Relaxed crystal structures

Ga6SnTe10 (C2), relaxed in r2SCAN+rVV10:
{"group": "C2", "cell": {"a": 14.522, "b": 14.501, "c": 10.249, "beta": 89.99}, "sites": [["Ga", "4c", 0.0413, 0, 0.3364], ["Ga", "4c", 0.0446, 0.5177, 0.8294], ["Ga", "4c", 0.1414, 0.1982, 0.5748], ["Ga", "4c", 0.2091, 0.5834, 0.1195], ["Ga", "4c", 0.2198, 0.8664, 0.1631], ["Ga", "4c", 0.2467, 0.6287, 0.7458], ["Sn", "4c", 0.1371, 0.3456, 0.2473], ["Te", "2a", 0, 0.3917, 0], ["Te", "2b", 0, 0.3002, 0.5], ["Te", "4c", 0.0597, 0.8321, 0.2608], ["Te", "4c", 0.087, 0.1237, 0.1643], ["Te", "4c", 0.098, 0.5535, 0.3188], ["Te", "4c", 0.1209, 0.6687, 0.9289], ["Te", "4c", 0.1288, 0.018, 0.5684], ["Te", "4c", 0.1698, 0.2184, 0.8311], ["Te", "4c", 0.1796, 0.466, 0.6713], ["Te", "4c", 0.2011, 0.9286, 0.9208], ["Te", "4c", 0.2174, 0.7541, 0.5663]]}

Li2Ga7 (Cm), relaxed in r2SCAN+rVV10:
{"group": "Cm", "cell": {"a": 12.125, "b": 8.337, "c": 7.327, "beta": 114.92}, "sites": [["Li", "2a", 0, 0, 0], ["Li", "2a", 0.2367, 0, 0.8684], ["Li", "4b", 0.3092, 0.3002, 0.4916], ["Ga", "2a", 0.04, 0, 0.4499], ["Ga", "2a", 0.2082, 0, 0.3096], ["Ga", "2a", 0.4232, 0, 0.5672], ["Ga", "2a", 0.6087, 0, 0.2074], ["Ga", "2a", 0.6328, 0, 0.5533], ["Ga", "2a", 0.8237, 0, 0.1878], ["Ga", "4b", 0.0627, 0.2405, 0.6695], ["Ga", "4b", 0.1759, 0.2433, 0.0838], ["Ga", "4b", 0.2843, 0.3381, 0.864], ["Ga", "4b", 0.4536, 0.1581, 0.8945]]}

Co4ZnGa11 (P2/m), relaxed in r2SCAN+rVV10:
{"group": "P2/m", "cell": {"a": 6.163, "b": 6.285, "c": 6.22, "beta": 90.08}, "sites": [["Co", "2m", 0.158, 0, 0.6474], ["Co", "2n", 0.3449, 0.5, 0.1563], ["Zn", "1a", 0, 0, 0], ["Ga", "1b", 0, 0.5, 0], ["Ga", "1g", 0.5, 0, 0.5], ["Ga", "1h", 0.5, 0.5, 0.5], ["Ga", "4o", 0.1497, 0.2364, 0.3392], ["Ga", "4o", 0.346, 0.2532, 0.8508]]}

CuGa5Te8 (C2), relaxed in r2SCAN+rVV10:
{"group": "C2", "cell": {"a": 8.399, "b": 11.805, "c": 8.394, "beta": 90.09}, "sites": [["Cu", "2a", 0, 0, 0], ["Ga", "2a", 0, 0.5109, 0], ["Ga", "2b", 0, 0.5006, 0.5], ["Ga", "2b", 0, 0.9895, 0.5], ["Ga", "4c", 0.2369, 0.7502, 0.247], ["Te", "4c", 0.0125, 0.366, 0.2477], ["Te", "4c", 0.0221, 0.8696, 0.7574], ["Te", "4c", 0.2419, 0.1315, 0.0142], ["Te", "4c", 0.2468, 0.1331, 0.4808]]}
